Relaxed structures: Pnma Sb2Se3(100) on R-3m KYS2(10-14)

3 cells of Sb2Se3(100) on 4 of KYS2(10-14), with [001] along [4-40-1]; the film is strained by +3.7% and −3.8% in the plane and +0.6% along its normal. The learned potential PET-MAD placed the film on the substrate, for up to three pairs of terminations. DFT then relaxed up to 6 Å on each side of the interface, with the rest of the substrate held and the rest of the film rigid, and the same atoms of each slab alone.

The interface (28 K, 56 S, 48 Sb, 72 Se and 28 Y atoms), relaxed in r2SCAN+rVV10:
232
Lattice="8.0531 8.6315 0 -8.0531 8.6315 0 0 0 57.6" pbc="T T F"
K -4.021 5.948 6.917
K 0.005 5.948 6.917
K 4.032 5.948 6.917
S -6.037 8.435 6.912
S -2.011 8.435 6.912
S 2.016 8.435 6.912
S 6.042 8.435 6.912
K 0.005 14.58 6.917
Y 0 1.541 7.295
S -2.012 3.459 7.263
S 2.015 3.459 7.263
Y -4.027 10.172 7.295
Y 0 10.172 7.295
Y 4.026 10.172 7.295
S -2.012 12.09 7.263
S 2.015 12.09 7.263
S 0.001 1.663 9.939
S -4.026 10.295 9.939
S 0.001 10.295 9.939
S 4.027 10.295 9.939
Y -2.014 3.578 10.011
Y 2.013 3.578 10.011
K -6.038 7.832 10.011
K -2.011 7.832 10.011
K 2.015 7.832 10.011
K 6.042 7.832 10.011
Y -2.014 12.21 10.011
Y 2.013 12.21 10.011
S -4.027 5.428 10.19
S 0 5.428 10.19
S 4.026 5.428 10.19
S 0 14.059 10.19
S -2.013 3.556 12.787
S 2.013 3.556 12.787
S -2.013 12.188 12.787
S 2.013 12.188 12.787
K 0 1.118 12.966
Y -4.027 5.434 12.966
Y 0 5.434 12.966
Y 4.027 5.434 12.966
K -4.027 9.75 12.966
K 0 9.75 12.966
K 4.027 9.75 12.966
Y 0 14.065 12.966
S -6.04 7.311 13.146
S -2.013 7.311 13.146
S 2.013 7.311 13.146
S 6.04 7.311 13.146
S -4.027 5.435 15.725
S 0 5.435 15.725
S 4.026 5.435 15.725
S 0 14.066 15.725
K -2.013 2.996 15.905
K 2.013 2.996 15.905
Y -6.04 7.312 15.905
Y -2.013 7.312 15.905
Y 2.013 7.312 15.905
Y 6.04 7.312 15.905
K -2.013 11.628 15.905
K 2.013 11.628 15.905
S 0 0.558 16.084
S -4.027 9.19 16.084
S 0 9.19 16.084
S 4.027 9.19 16.084
S -6.04 7.313 18.663
S -2.013 7.313 18.663
S 2.013 7.313 18.663
S 6.04 7.313 18.663
Y 0 0.559 18.842
K -4.027 4.875 18.842
K 0 4.875 18.842
K 4.027 4.875 18.842
Y -4.027 9.191 18.842
Y 0 9.191 18.842
Y 4.027 9.191 18.842
K 0 13.506 18.842
S -2.013 2.437 19.022
S 2.013 2.437 19.022
S -2.013 11.068 19.022
S 2.013 11.068 19.022
S 0.012 0.553 21.605
S -4.019 9.203 21.624
S -0.006 9.186 21.626
S 4.021 9.183 21.606
K -6.004 6.766 21.667
Y -2.006 2.424 21.788
Y 2.009 2.405 21.797
K 1.996 6.788 21.847
K 6.048 6.792 21.788
Y -2.004 11.038 21.811
Y 2.013 11.054 21.77
S 0.018 4.332 21.939
S 4.025 4.33 21.912
K -2.034 6.775 21.856
S 4.041 12.918 21.901
S -0.016 12.96 21.855
S -1.987 2.481 24.484
Y 3.996 4.38 24.543
S 1.932 11.125 24.498
Y 0.065 13.11 24.507
S 2.03 2.5 24.561
Y -4.011 4.382 24.605
Y -0.007 4.38 24.614
S -1.986 11.185 24.597
S 2.12 14.862 24.58
K 4.026 8.718 24.756
K -7.979 8.68 24.855
S -2.044 14.801 24.931
S -1.991 6.134 25.002
K -4.009 8.668 24.992
K -0.016 8.654 25.003
S 2.034 6.149 25.061
Se 3.521 11.537 27.369
Se 0.681 14.127 27.378
Se 6.085 8.499 27.477
Sb -1.869 14.439 27.985
Se -6.518 9.303 28.096
Se -1.061 3.576 28.159
Se -3.823 6.528 28.157
Sb 0.9 11.606 28.167
Sb 3.458 8.544 28.362
Se -1.963 11.576 29.247
Se 3.365 5.944 29.29
Sb -0.707 1.294 29.438
Sb -3.391 4.177 29.368
Se 0.654 8.627 29.391
Sb -5.93 7.211 29.565
Sb -2.107 8.532 30.34
Sb -4.886 11.441 30.321
Sb 0.468 5.654 30.413
Se -1.17 15.087 30.516
Se 4.219 9.408 30.636
Se 1.599 12.203 30.576
Se -4.663 8.975 31.394
Se 0.768 3.181 31.479
Se -1.945 6.12 31.476
Sb -1.081 12.441 31.535
Sb 4.328 6.621 31.653
Sb 1.452 9.393 31.765
Se -3.824 12.544 32.426
Se -1.219 9.664 32.513
Se 1.538 6.729 32.559
Se 6.863 9.676 33.421
Se 4.179 12.553 33.421
Se 1.494 15.431 33.421
Sb -1.225 3.751 34.216
Sb -3.909 6.628 34.216
Sb -6.594 9.505 34.216
Se 3.441 8.936 34.387
Se 0.757 11.813 34.387
Se -1.928 14.69 34.387
Se 1.497 3.694 35.301
Se -1.187 6.572 35.301
Se -3.872 9.449 35.301
Sb 5.81 8.452 35.547
Sb 3.126 11.329 35.547
Sb 0.441 14.206 35.547
Sb 1.735 6.898 36.349
Sb -0.949 9.776 36.349
Sb -3.633 12.653 36.349
Se -2.006 3.012 36.584
Se -4.69 5.889 36.584
Se -7.374 8.766 36.584
Se 4.095 6.398 37.525
Se 1.41 9.275 37.525
Se -1.274 12.153 37.525
Sb 0.721 2.973 37.68
Sb -1.964 5.85 37.68
Sb -4.648 8.727 37.68
Se 0.684 5.672 38.481
Se -2.001 8.549 38.481
Se -4.685 11.426 38.481
Se 6.055 8.553 39.44
Se 3.371 11.43 39.44
Se 0.687 14.307 39.44
Sb 3.406 8.736 40.252
Sb 0.721 11.613 40.252
Sb -1.963 14.49 40.252
Se -1.264 3.532 40.415
Se -3.948 6.41 40.415
Se -6.632 9.287 40.415
Se 3.365 5.908 41.339
Se 0.681 8.785 41.339
Se -2.004 11.662 41.339
Sb -0.949 1.139 41.572
Sb -3.633 4.017 41.572
Sb -6.318 6.894 41.572
Sb 0.442 5.58 42.383
Sb -2.243 8.457 42.383
Sb -4.927 11.334 42.383
Se 4.185 9.458 42.628
Se 1.5 12.335 42.628
Se -1.184 15.212 42.628
Se 0.765 3.199 43.548
Se -1.92 6.076 43.548
Se -4.604 8.953 43.548
Sb 4.136 6.634 43.716
Sb 1.451 9.511 43.716
Sb -1.233 12.388 43.716
Se 1.494 6.802 44.517
Se -1.191 9.679 44.517
Se -3.875 12.556 44.517
Se 6.863 9.676 45.483
Se 4.179 12.553 45.483
Se 1.494 15.431 45.483
Sb -1.208 3.771 46.326
Sb -3.892 6.649 46.326
Sb -6.577 9.526 46.326
Se 3.38 8.942 46.53
Se 0.696 11.819 46.53
Se -1.989 14.696 46.53
Se 1.524 3.643 47.408
Se -1.16 6.52 47.408
Se -3.845 9.397 47.408
Sb 5.818 8.519 47.608
Sb 3.134 11.396 47.608
Sb 0.449 14.273 47.608
Se -2.026 2.981 48.649
Se -4.71 5.858 48.649
Se -7.394 8.735 48.649
Sb 1.927 6.996 48.677
Sb -0.757 9.873 48.677
Sb -3.441 12.75 48.677
Sb 0.787 2.965 49.773
Sb -1.897 5.842 49.773
Sb -4.582 8.719 49.773
Se 4.204 6.429 49.903
Se 1.519 9.306 49.903
Se -1.165 12.183 49.903
Se 0.696 5.607 50.664
Se -1.988 8.484 50.664
Se -4.673 11.361 50.664

The strained slab of Pnma Sb2Se3(100) alone (48 Sb and 72 Se atoms), relaxed in r2SCAN+rVV10:
120
Lattice="8.0531 8.6315 0 -8.0531 8.6315 0 0 0 38.4" pbc="T T F"
Se 6.025 8.551 7.552
Se 3.34 11.428 7.552
Se 0.656 14.305 7.552
Se -1.199 3.58 8.29
Se -3.884 6.457 8.29
Se -6.568 9.334 8.29
Sb 3.43 8.786 8.426
Sb 0.746 11.664 8.426
Sb -1.938 14.541 8.426
Sb -0.782 1.287 9.533
Sb -3.466 4.164 9.533
Se 3.309 5.938 9.528
Sb -6.15 7.041 9.533
Se 0.624 8.815 9.528
Se -2.06 11.692 9.528
Sb 0.393 5.698 10.567
Sb -2.292 8.575 10.567
Sb -4.976 11.452 10.567
Se 4.162 9.448 10.792
Se 1.478 12.325 10.792
Se -1.206 15.202 10.792
Se 0.644 3.261 11.643
Se -2.04 6.138 11.643
Se -4.724 9.016 11.643
Sb 4.123 6.678 11.873
Sb 1.438 9.556 11.873
Sb -1.246 12.433 11.873
Se 1.429 6.835 12.698
Se -1.255 9.713 12.698
Se -3.94 12.59 12.698
Se 6.833 9.732 13.638
Se 4.149 12.609 13.638
Se 1.464 15.486 13.638
Sb -1.255 3.807 14.433
Sb -3.939 6.684 14.433
Sb -6.624 9.561 14.433
Se 3.411 8.992 14.604
Se 0.726 11.869 14.604
Se -1.958 14.746 14.604
Se 1.467 3.75 15.518
Se -1.217 6.627 15.518
Se -3.902 9.505 15.518
Sb 5.78 8.508 15.764
Sb 3.096 11.385 15.764
Sb 0.411 14.262 15.764
Sb 1.705 6.954 16.566
Sb -0.979 9.831 16.566
Sb -3.663 12.709 16.566
Se -2.036 3.068 16.801
Se -4.72 5.945 16.801
Se -7.404 8.822 16.801
Se 4.064 6.454 17.742
Se 1.38 9.331 17.742
Se -1.304 12.209 17.742
Sb 0.691 3.029 17.897
Sb -1.994 5.906 17.897
Sb -4.678 8.783 17.897
Se 0.654 5.728 18.698
Se -2.031 8.605 18.698
Se -4.715 11.482 18.698
Se 6.025 8.609 19.657
Se 3.341 11.486 19.657
Se 0.656 14.363 19.657
Sb 3.376 8.792 20.469
Sb 0.691 11.669 20.469
Sb -1.993 14.546 20.469
Se -1.294 3.588 20.631
Se -3.978 6.465 20.631
Se -6.662 9.343 20.631
Se 3.335 5.964 21.556
Se 0.651 8.841 21.556
Se -2.034 11.718 21.556
Sb -0.979 1.195 21.789
Sb -3.663 4.072 21.789
Sb -6.348 6.95 21.789
Sb 0.411 5.636 22.601
Sb -2.273 8.513 22.601
Sb -4.957 11.39 22.601
Se 4.155 9.514 22.845
Se 1.47 12.391 22.845
Se -1.214 15.268 22.845
Se 0.735 3.255 23.765
Se -1.95 6.132 23.765
Se -4.634 9.009 23.765
Sb 4.106 6.69 23.933
Sb 1.421 9.567 23.933
Sb -1.263 12.444 23.933
Se 1.463 6.858 24.735
Se -1.221 9.735 24.735
Se -3.905 12.612 24.735
Se 6.833 9.732 25.7
Se 4.149 12.609 25.7
Se 1.464 15.486 25.7
Sb -1.238 3.827 26.543
Sb -3.922 6.705 26.543
Sb -6.607 9.582 26.543
Se 3.35 8.998 26.747
Se 0.666 11.875 26.747
Se -2.019 14.752 26.747
Se 1.494 3.699 27.625
Se -1.191 6.576 27.625
Se -3.875 9.453 27.625
Sb 5.788 8.575 27.825
Sb 3.104 11.452 27.825
Sb 0.419 14.329 27.825
Se -2.056 3.037 28.866
Se -4.74 5.914 28.866
Sb 1.897 7.052 28.894
Se -7.425 8.791 28.866
Sb -0.787 9.929 28.894
Sb -3.471 12.806 28.894
Sb 0.757 3.021 29.99
Sb -1.927 5.898 29.99
Sb -4.612 8.775 29.99
Se 4.174 6.485 30.12
Se 1.489 9.362 30.12
Se -1.195 12.239 30.12
Se 0.666 5.662 30.881
Se -2.018 8.54 30.881
Se -4.703 11.417 30.881
